Relaxed crystal structures

RbCuO (I4/mmm), relaxed in r2SCAN+U:
{"group": "I4/mmm", "cell": {"a": 9.484, "c": 5.801}, "sites": [["Rb", "8j", 0.1949, 0.5, 0], ["Cu", "8h", 0.1352, 0.1352, 0], ["O", "8i", 0.2732, 0, 0]]}

PbCu2O2 (C2/c), relaxed in r2SCAN+U:
{"group": "I2/c", "cell": {"a": 6.032, "b": 8.316, "c": 6.036, "beta": 85.75}, "sites": [["Pb", "4e", 0, 0.1262, 0.25], ["Cu", "4b", 0.5, 0, 0.5], ["Cu", "4d", 0.25, 0.25, 0.75], ["O", "8f", 0.2109, 0.0674, 0.5781]]}

K14Cu12O13 (Pm-3m), relaxed in r2SCAN+U:
{"group": "Pm-3m", "cell": {"a": 9.426}, "sites": [["K", "6e", 0.2775, 0, 0], ["K", "8g", 0.2708, 0.2708, 0.2708], ["Cu", "12h", 0.3066, 0.5, 0], ["O", "1a", 0, 0, 0], ["O", "12i", 0, 0.3055, 0.3055]]}

K2BaCu2O3 (Amm2), relaxed in r2SCAN+U:
{"group": "Amm2", "cell": {"a": 5.516, "b": 13.01, "c": 13.005}, "sites": [["Ba", "2b", 0.5, 0, 0], ["Ba", "4d", 0, 0.1498, 0.1565], ["K", "4d", 0, 0.1391, 0.866], ["K", "2b", 0.5, 0, 0.2992], ["K", "2b", 0.5, 0, 0.7215], ["K", "4e", 0.5, 0.2893, 0.0073], ["Cu", "4d", 0, 0.099, 0.413], ["Cu", "4d", 0, 0.0973, 0.6091], ["Cu", "4e", 0.5, 0.2538, 0.2639], ["O", "2a", 0, 0, 0.036], ["O", "2a", 0, 0, 0.3115], ["O", "2a", 0, 0, 0.7093], ["O", "4d", 0, 0.3006, 0.0118], ["O", "4e", 0.5, 0.1539, 0.1638], ["O", "4e", 0.5, 0.1479, 0.8627]]}

CsBaCuO2 (Pnma), relaxed in r2SCAN+U:
{"group": "Pnma", "cell": {"a": 8.504, "b": 4.071, "c": 12.977}, "sites": [["Cs", "4c", 0.3857, 0.75, 0.101], ["Ba", "4c", 0.3754, 0.75, 0.4011], ["Cu", "4c", 0.1313, 0.25, 0.237], ["O", "4c", 0.1715, 0.25, 0.3733], ["O", "4c", 0.0943, 0.25, 0.0984]]}

K7Ba5Cu7O12 (Cm), relaxed in r2SCAN+U:
{"group": "Cm", "cell": {"a": 24.083, "b": 5.521, "c": 9.143, "beta": 89.87}, "sites": [["Ba", "2a", 0.829, 0.5, 0], ["Ba", "2a", 0.9423, 0, 0.9984], ["Ba", "2a", 0.9443, 0.5, 0.3002], ["Ba", "2a", 0.0632, 0.5, 0.0017], ["Ba", "2a", 0.0571, 0, 0.703], ["K", "2a", 0.8295, 0, 0.292], ["K", "2a", 0.8337, 0, 0.7082], ["K", "2a", 0.9427, 0.5, 0.7177], ["K", "2a", 0.0604, 0, 0.2797], ["K", "2a", 0.1667, 0, 0.0016], ["K", "2a", 0.1664, 0.5, 0.2882], ["K", "2a", 0.1704, 0.5, 0.7118], ["Cu", "2a", 0.8248, 0.5, 0.504], ["Cu", "2a", 0.9425, 0, 0.5024], ["Cu", "2a", 0.0572, 0.5, 0.4973], ["Cu", "2a", 0.1748, 0, 0.497], ["Cu", "2a", 0.2466, 0.5, 0.0001], ["Cu", "2a", 0.2503, 0, 0.3034], ["Cu", "2a", 0.2481, 0, 0.6978], ["O", "2a", 0.8229, 0, 0], ["O", "2a", 0.8269, 0.5, 0.3027], ["O", "2a", 0.8244, 0.5, 0.7043], ["O", "2a", 0.9347, 0.5, 0.0244], ["O", "2a", 0.9407, 0, 0.3027], ["O", "2a", 0.9455, 0, 0.7008], ["O", "2a", 0.0493, 0, 0.9756], ["O", "2a", 0.0537, 0.5, 0.298], ["O", "2a", 0.0586, 0.5, 0.6974], ["O", "2a", 0.1714, 0.5, -0.0001], ["O", "2a", 0.1749, 0, 0.2983], ["O", "2a", 0.1722, 0, 0.6968]]}

BaCuVO4 (P21), relaxed in r2SCAN+U:
{"group": "P2_1", "cell": {"a": 5.419, "b": 8.799, "c": 9.298, "beta": 89.67}, "sites": [["Ba", "2a", 0.0233, 0.0181, -0.0049], ["Ba", "2a", 0.4762, 0, 0.4918], ["V", "2a", -0.0028, 0.3049, 0.3263], ["V", "2a", 0.5202, 0.2958, 0.8281], ["Cu", "2a", 0.5013, 0.2152, 0.1727], ["Cu", "2a", 0.0038, 0.2262, 0.661], ["O", "2a", -0.0824, 0.4921, 0.3235], ["O", "2a", 0.1837, 0.2691, 0.4733], ["O", "2a", 0.7244, 0.2063, 0.3403], ["O", "2a", 0.1436, 0.2713, 0.1644], ["O", "2a", 0.5969, 0.4829, 0.8133], ["O", "2a", 0.6658, 0.2275, 0.9793], ["O", "2a", 0.2035, 0.2797, 0.8405], ["O", "2a", 0.6337, 0.2128, 0.6732]]}

K8Ba7Cu8O15 (Pm), relaxed in r2SCAN+U:
{"group": "Pm", "cell": {"a": 14.788, "b": 5.528, "c": 9.128, "beta": 90.05}, "sites": [["Ba", "1b", 0.629, 0.5, 0], ["Ba", "1a", 0.8137, 0, 0.9958], ["Ba", "1b", 0.8173, 0.5, 0.3019], ["Ba", "1b", 0.0026, 0.5, -0.0041], ["Ba", "1a", 0.0022, 0, 0.6992], ["Ba", "1a", 0.1963, 0, 0.9962], ["Ba", "1b", 0.1864, 0.5, 0.2982], ["K", "1a", 0.6305, 0, 0.2917], ["K", "1a", 0.6347, 0, 0.7069], ["K", "1b", 0.8125, 0.5, 0.7165], ["K", "1a", 0.0029, 0, 0.2797], ["K", "1b", 0.1933, 0.5, 0.7205], ["K", "1b", 0.3651, 0.5, 0.9988], ["K", "1a", 0.3709, 0, 0.2872], ["K", "1a", 0.3665, 0, 0.7116], ["Cu", "1b", 0.6229, 0.5, 0.5033], ["Cu", "1a", 0.8127, 0, 0.5035], ["Cu", "1b", 0.0005, 0.5, 0.5007], ["Cu", "1a", 0.1886, 0, 0.5034], ["Cu", "1b", 0.3785, 0.5, 0.5029], ["Cu", "1a", 0.4979, 0, -0.0011], ["Cu", "1b", 0.4993, 0.5, 0.3047], ["Cu", "1b", 0.5, 0.5, 0.6992], ["O", "1a", 0.6226, 0, -0.0005], ["O", "1b", 0.6243, 0.5, 0.3017], ["O", "1b", 0.6244, 0.5, 0.7038], ["O", "1b", 0.8014, 0.5, 0.0271], ["O", "1a", 0.8112, 0, 0.3031], ["O", "1a", 0.8161, 0, 0.7022], ["O", "1a", 0.9948, 0, 0.9752], ["O", "1b", -0.0009, 0.5, 0.3008], ["O", "1b", 0.0004, 0.5, 0.6997], ["O", "1b", 0.1756, 0.5, 0.0275], ["O", "1a", 0.1899, 0, 0.3029], ["O", "1a", 0.1843, 0, 0.7025], ["O", "1a", 0.3758, 0, -0.0001], ["O", "1b", 0.3758, 0.5, 0.3027], ["O", "1b", 0.3772, 0.5, 0.7017]]}

K7Ba5Cu7O12 (Cm), relaxed in HSE06:
{"group": "Cm", "cell": {"a": 24.242, "b": 5.536, "c": 9.176, "beta": 89.8}, "sites": [["Ba", "2a", 0.829, 0.5, 0], ["Ba", "2a", 0.9427, 0, 0.9985], ["Ba", "2a", 0.9439, 0.5, 0.2974], ["Ba", "2a", 0.0637, 0.5, 0.0028], ["Ba", "2a", 0.0565, 0, 0.7062], ["K", "2a", 0.8298, 0, 0.2907], ["K", "2a", 0.834, 0, 0.7111], ["K", "2a", 0.943, 0.5, 0.7189], ["K", "2a", 0.0594, 0, 0.2802], ["K", "2a", 0.1659, 0, 0.0034], ["K", "2a", 0.1652, 0.5, 0.2883], ["K", "2a", 0.1691, 0.5, 0.7131], ["Cu", "2a", 0.8247, 0.5, 0.5058], ["Cu", "2a", 0.9426, 0, 0.5039], ["Cu", "2a", 0.056, 0.5, 0.4966], ["Cu", "2a", 0.1733, 0, 0.4972], ["Cu", "2a", 0.2449, 0.5, 0.0008], ["Cu", "2a", 0.2502, 0, 0.3028], ["Cu", "2a", 0.2467, 0, 0.7006], ["O", "2a", 0.8204, 0, 0.0005], ["O", "2a", 0.8259, 0.5, 0.3058], ["O", "2a", 0.8221, 0.5, 0.7047], ["O", "2a", 0.9331, 0.5, 0.0244], ["O", "2a", 0.9403, 0, 0.3057], ["O", "2a", 0.946, 0, 0.7012], ["O", "2a", 0.0479, 0, 0.9768], ["O", "2a", 0.052, 0.5, 0.2984], ["O", "2a", 0.058, 0.5, 0.6952], ["O", "2a", 0.1701, 0.5, 0.0009], ["O", "2a", 0.1755, 0, 0.3004], ["O", "2a", 0.1716, 0, 0.6952]]}

K7Ba5Cu7O12 (C2/m), relaxed in r2SCAN+U:
{"group": "C2/m", "cell": {"a": 12.827, "b": 5.497, "c": 35.287, "beta": 100.55}, "sites": [["Ba", "4i", 0.1209, 0, 0.0403], ["Ba", "4i", 0.1621, 0.5, 0.1223], ["Ba", "4i", 0.2849, 0, 0.3655], ["Ba", "4i", -0.0018, 0.5, 0.7971], ["Ba", "4i", 0.9574, 0, 0.7152], ["K", "4i", 0.1968, 0, 0.2036], ["K", "4i", 0.2371, 0.5, 0.2843], ["K", "4i", 0.3191, 0.5, 0.4428], ["K", "4i", 0.0735, 0.5, 0.9591], ["K", "4i", 0.0328, 0, 0.8783], ["K", "4i", 0.908, 0.5, 0.6343], ["K", "4i", 0.8763, 0, 0.5585], ["Cu", "4i", 0.2824, 0.5, 0.0413], ["Cu", "4i", 0.3226, 0, 0.1213], ["Cu", "4i", 0.3413, 0.5, 0.2038], ["Cu", "4i", 0.381, 0, 0.2842], ["Cu", "4i", 0.4442, 0.5, 0.3649], ["Cu", "4i", 0.4765, 0, 0.4476], ["Cu", "4i", 0.3587, 0, 0.4989], ["O", "4i", 0.1429, 0.5, 0.0445], ["O", "4i", 0.1799, 0, 0.1181], ["O", "4i", 0.1983, 0.5, 0.2001], ["O", "4i", 0.242, 0, 0.2884], ["O", "4i", 0.3042, 0.5, 0.3661], ["O", "4i", 0.333, 0, 0.4458], ["O", "4i", 0.0783, 0, 0.9623], ["O", "4i", 0.0344, 0.5, 0.8751], ["O", "4i", 0.016, 0, 0.7929], ["O", "4i", 0.9799, 0.5, 0.7195], ["O", "4i", 0.9147, 0, 0.6371], ["O", "4i", 0.8814, 0.5, 0.5517]]}

K7Ba5Cu7O12 (P-1), relaxed in r2SCAN+U:
{"group": "P-1", "cell": {"a": 12.313, "b": 11.149, "c": 9.137, "alpha": 90.06, "beta": 89.91, "gamma": 76.81}, "sites": [["Ba", "2i", 0.1167, 0.1029, -0.0047], ["Ba", "2i", 0.1196, 0.5892, 0.0011], ["Ba", "2i", 0.1154, 0.3494, 0.2956], ["Ba", "2i", 0.1132, 0.8496, 0.7018], ["Ba", "2i", 0.3355, 0.7918, 0.002], ["K", "2i", 0.1144, 0.8431, 0.2855], ["K", "2i", 0.1166, 0.3444, 0.7166], ["K", "2i", 0.3362, 0.2909, -0.0014], ["K", "2i", 0.3343, 0.0422, 0.2896], ["K", "2i", 0.3398, 0.5396, 0.2892], ["K", "2i", 0.3391, 0.0459, 0.711], ["K", "2i", 0.3342, 0.5364, 0.7101], ["Cu", "2i", 0.1143, 0.0978, 0.503], ["Cu", "2i", 0.1139, 0.5983, 0.4951], ["Cu", "2i", 0.3495, 0.7879, 0.4984], ["Cu", "2i", 0.35, 0.2875, 0.5019], ["Cu", "1d", 0.5, 0, 0], ["Cu", "1e", 0.5, 0.5, 0], ["Cu", "2i", 0.5006, 0.7498, 0.3015], ["Cu", "2i", 0.4997, 0.2498, 0.3026], ["O", "2i", 0.119, 0.848, 0.9794], ["O", "2i", 0.1011, 0.3486, 0.0218], ["O", "2i", 0.1088, 0.1054, 0.3028], ["O", "2i", 0.1168, 0.5897, 0.2966], ["O", "2i", 0.1164, 0.0899, 0.7017], ["O", "2i", 0.1088, 0.6063, 0.695], ["O", "2i", 0.3477, 0.0284, 0.0004], ["O", "2i", 0.3484, 0.5489, -0.0012], ["O", "2i", 0.3476, 0.7889, 0.2982], ["O", "2i", 0.3472, 0.2876, 0.3016], ["O", "2i", 0.347, 0.788, 0.6996], ["O", "2i", 0.3473, 0.2889, 0.7011]]}

K7Ba5Cu7O12 (Amm2), relaxed in r2SCAN+U:
{"group": "Amm2", "cell": {"a": 9.15, "b": 5.54, "c": 23.958}, "sites": [["Ba", "2a", 0, 0, 0.329], ["Ba", "2a", 0, 0, 0.9356], ["Ba", "2a", 0, 0, 0.5555], ["Ba", "4c", 0.283, 0, 0.0536], ["K", "4c", 0.2934, 0, 0.8316], ["K", "4c", 0.2973, 0, 0.4384], ["K", "2a", 0, 0, 0.1665], ["K", "4c", 0.2866, 0, 0.668], ["Cu", "2b", 0.5, 0, 0.3197], ["Cu", "2b", 0.5, 0, 0.9431], ["Cu", "2b", 0.5, 0, 0.5558], ["Cu", "2b", 0.5, 0, 0.1691], ["Cu", "2a", 0, 0, 0.7438], ["Cu", "4c", 0.3026, 0, 0.2442], ["O", "2a", 0, 0, 0.8205], ["O", "4c", 0.2995, 0, 0.3206], ["O", "2a", 0, 0, 0.4333], ["O", "4c", 0.3009, 0, 0.9442], ["O", "2a", 0, 0, 0.0472], ["O", "4c", 0.3003, 0, 0.5558], ["O", "2a", 0, 0, 0.6679], ["O", "4c", 0.3007, 0, 0.1678]]}
